Relaxed point defects in Ba3Sr4O7 (Immm)

Each is one defect in a periodic cell, named by the atoms that it adds and removes. Nearby atoms may have rearranged, and its site needn't be the most stable one. Unless it was free, the lattice is the bulk crystal's, which may come from another functional.

One interstitial S atom (Ba18O42SSr24, charge -2), loosely relaxed in r2SCAN:
85
Lattice="-11.2887 0 0 -3.7629 -10.6728 0 -1.8815 -2.6682 13.2331" pbc="T T T"
Ba -7.574 -5.362 0.024
Ba -3.767 -5.397 0.039
Ba -11.37 -5.302 0.033
O -7.493 -2.714 -0.001
Ba -11.239 -0.01 0.034
O -7.502 -7.972 0.056
Ba -7.413 -0.041 0.136
Sr -2.16 -2.503 1.573
O -4.266 -1.473 1.632
O -5.545 -10.547 1.912
Sr -5.69 -8.064 1.873
Sr -9.505 -7.808 1.947
O -13.215 -5.609 1.932
O -13.185 -10.781 1.979
Sr -13.125 -8.122 1.953
O -5.674 -5.471 1.966
O -9.455 -5.214 1.99
Sr -5.896 -2.921 1.993
Sr -9.5 -2.672 1.977
O -9.786 -10.056 2.156
Ba -7.728 -10.623 3.622
O -3.591 -8.227 3.787
O -7.405 -7.96 3.785
Ba -15.204 -10.785 3.899
Ba -11.416 -10.656 3.948
O -11.32 -7.893 3.893
Ba -3.881 -5.719 3.884
Ba -7.622 -5.351 3.935
Ba -11.509 -5.228 3.885
O -11.026 -2.675 3.924
O -7.505 -2.662 3.891
S -3.58 -2.916 3.991
Sr -13.149 -8.062 5.747
Sr -9.45 -8.031 5.7
Sr -5.708 -8.13 5.763
Sr -9.377 -2.685 5.779
Sr -5.71 -2.677 5.836
O -9.442 -10.741 5.946
O -9.397 -5.418 5.931
O -5.687 -5.444 5.917
O -13.186 -10.702 6.035
O -5.604 -10.713 6.032
O -13.122 -5.479 6.014
Sr -1.754 -2.643 5.955
O -11.242 -8.111 7.423
O -7.538 -8.087 7.412
O -3.783 -8.036 7.421
Sr -3.778 -5.35 7.513
O -11.194 -2.747 7.502
O -7.508 -2.747 7.483
O -3.729 -2.688 7.527
Sr -11.286 -10.697 7.643
Sr -7.541 -10.716 7.558
Sr -11.243 -5.397 7.615
Sr -7.517 -5.399 7.618
Sr -15.018 -10.645 7.663
Ba -13.143 -8.022 9.407
Ba -9.394 -8.046 9.431
O -5.589 -5.362 9.394
Ba -5.633 -8.02 9.471
O -13.004 -5.37 9.512
Ba -9.378 -2.713 9.475
Ba -5.622 -2.699 9.455
Ba -1.819 -2.681 9.481
O -13.113 -10.702 9.571
O -9.397 -10.713 9.589
O -5.629 -10.699 9.571
O -9.336 -5.401 9.564
Sr -3.651 -5.346 11.193
O -3.702 -8.167 11.254
O -11.297 -8.069 11.334
O -7.55 -8.108 11.333
O -7.531 -2.735 11.318
O -3.691 -2.737 11.294
Sr -15.008 -10.703 11.402
Sr -11.31 -10.667 11.391
Sr -7.495 -10.693 11.362
Sr -7.435 -5.372 11.388
Sr -11.22 -5.343 11.398
O -11.226 -2.702 11.373
O -5.379 -5.606 12.693
Ba -9.416 -13.282 13.144
O -13.146 -10.654 13.212
O -5.617 -10.718 13.207
O -13.117 -5.341 13.203

One interstitial S atom (Ba18O42SSr24), loosely relaxed in r2SCAN:
85
Lattice="-11.2887 0 0 -3.7629 -10.6728 0 -1.8815 -2.6682 13.2331" pbc="T T T"
Ba -7.549 -10.647 0.005
O -10.986 -2.674 0.008
S -2.655 -2.748 0.013
Ba -0.114 -0.114 0.013
Ba -7.558 -0.019 0.008
Sr -13.162 -8.04 1.878
Sr -9.438 -7.972 1.871
Sr -5.649 -8.033 1.918
O -9.416 -5.377 1.917
O -5.645 -5.371 1.937
Sr -9.369 -2.673 1.898
O -13.18 -10.717 1.962
O -9.4 -10.709 1.953
O -13.155 -5.546 2.039
Sr -5.736 -2.672 1.985
O -5.625 -10.658 2.114
Sr -1.732 -2.507 2.492
O -11.24 -8.046 3.727
O -7.507 -8.002 3.709
O -3.753 -8.012 3.737
Ba -11.255 -5.388 3.845
Ba -7.539 -5.356 3.838
Ba -3.766 -5.356 3.796
O -7.473 -2.682 3.771
O -3.734 -2.658 3.843
Ba -11.29 -10.681 3.861
Ba -14.974 -10.607 3.931
Ba -7.58 -10.622 3.9
O -11.092 -2.683 3.855
Sr -13.138 -7.984 5.674
Sr -9.397 -8.007 5.676
Sr -5.641 -8.009 5.666
Sr -9.375 -2.683 5.7
Sr -5.63 -2.674 5.696
O -5.642 -5.392 5.842
O -13.141 -5.332 5.844
Sr -1.866 -2.671 5.822
O -9.406 -10.728 5.919
O -5.628 -10.734 5.905
O -13.135 -10.65 5.92
O -9.372 -5.392 5.873
O -7.521 -8.072 7.322
O -11.264 -8.033 7.317
O -3.748 -8.007 7.319
Sr -3.762 -5.358 7.404
O -11.243 -2.661 7.374
O -7.509 -2.706 7.357
O -3.75 -2.744 7.395
Sr -11.25 -5.352 7.539
Sr -7.507 -5.35 7.527
Sr -15.022 -10.65 7.564
Sr -11.278 -10.678 7.558
Sr -7.519 -10.668 7.566
Ba -13.133 -8.061 9.356
Ba -9.421 -8.025 9.37
Ba -5.658 -8.032 9.367
O -12.981 -5.358 9.382
O -5.628 -5.34 9.392
Ba -9.4 -2.675 9.39
Ba -5.688 -2.626 9.362
Ba -1.807 -2.612 9.373
O -13.132 -10.709 9.509
O -9.388 -10.667 9.519
O -5.629 -10.681 9.491
O -9.368 -5.356 9.458
Sr -3.629 -5.233 10.752
O -3.753 -8.165 11.149
Sr -7.622 -5.346 11.237
O -3.747 -2.662 11.16
Sr -7.533 -10.699 11.317
O -11.3 -8.044 11.285
O -7.53 -8.043 11.258
Sr -11.255 -5.348 11.34
O -11.293 -2.707 11.303
O -7.52 -2.703 11.306
Sr -15.042 -10.695 11.35
Sr -11.318 -10.642 11.36
O -13.136 -10.67 13.224
O -9.37 -10.71 13.23
O -5.629 -10.741 13.228
Ba -5.681 -8.131 13.21
Ba -9.437 -8.011 13.224
Ba -13.329 -7.894 13.228
O -9.374 -5.353 13.23
O -6.222 -5.389 13.222

One interstitial S atom (Ba18O42SSr24, charge -1, atomic moments summing to 0.7 μB), relaxed in r2SCAN:
85
Lattice="-11.2887 0 0 -3.7629 -10.6728 0 -1.8815 -2.6682 13.2331" pbc="T T T"
O -11.281 -8.01 0.011
O -7.502 -8.039 0.012
Ba -11.293 -5.38 0.008
Ba -7.557 -5.388 0.017
Ba -3.769 -5.305 0.044
Ba -7.525 -0.018 0.047
Ba -3.77 -10.682 0.052
Ba -3.77 -0.151 0.134
Sr -13.157 -8.091 1.928
Sr -9.443 -7.961 1.924
Sr -5.661 -7.997 1.858
Sr -5.855 -2.802 1.898
Sr -1.704 -2.821 1.867
O -13.169 -10.729 1.985
O -9.571 -10.354 1.984
O -5.508 -10.379 1.963
O -13.167 -5.411 1.967
O -9.427 -5.287 1.971
O -5.668 -5.334 1.964
Sr -9.422 -2.697 1.951
O -3.775 -1.788 2.079
Ba -7.557 -10.538 3.786
O -3.606 -8.158 3.781
O -11.268 -7.998 3.797
O -7.455 -7.931 3.757
O -11.204 -2.716 3.757
O -7.582 -2.667 3.782
Ba -15.109 -10.739 3.89
Ba -11.3 -10.683 3.895
Ba -3.821 -5.654 3.901
Ba -11.338 -5.36 3.919
Ba -7.556 -5.334 3.917
S -3.741 -2.81 3.97
Sr -13.156 -8.084 5.735
Sr -9.432 -8.033 5.728
Sr -9.413 -2.681 5.735
Sr -5.682 -8.079 5.771
O -13.149 -5.396 5.946
O -9.42 -5.38 5.916
O -5.679 -5.414 5.921
Sr -5.752 -2.676 5.894
Sr -1.793 -2.698 5.918
O -13.173 -10.7 5.965
O -9.435 -10.699 5.957
O -5.63 -10.69 5.977
O -11.272 -8.06 7.403
O -7.541 -8.058 7.394
O -3.768 -8.037 7.395
O -11.228 -2.688 7.459
O -7.586 -2.708 7.46
O -3.774 -2.685 7.497
Sr -15.042 -10.676 7.633
Sr -11.307 -10.699 7.633
Sr -7.538 -10.729 7.585
Sr -11.276 -5.397 7.622
Sr -7.542 -5.395 7.6
Sr -3.785 -5.36 7.556
Ba -9.414 -8.069 9.429
Ba -13.167 -8.032 9.419
O -5.639 -5.376 9.386
O -5.623 -10.703 9.55
Ba -5.659 -8.039 9.456
O -13.104 -5.366 9.508
O -9.425 -5.391 9.509
Ba -9.414 -2.701 9.459
Ba -5.651 -2.722 9.52
Ba -1.88 -2.694 9.48
O -13.139 -10.693 9.561
O -9.41 -10.724 9.561
O -7.555 -8.084 11.322
O -3.74 -8.062 11.296
O -11.293 -8.021 11.321
Sr -7.54 -5.384 11.311
Sr -3.743 -5.376 11.28
O -11.293 -2.667 11.341
O -3.751 -2.68 11.341
Sr -11.277 -10.753 11.402
Sr -15.056 -10.692 11.384
Sr -7.533 -10.723 11.394
Sr -11.286 -5.372 11.374
O -7.534 -2.677 11.359
O -5.617 -5.45 12.717
O -5.594 -10.663 13.228
O -13.134 -5.363 13.23
O -9.413 -5.372 13.215
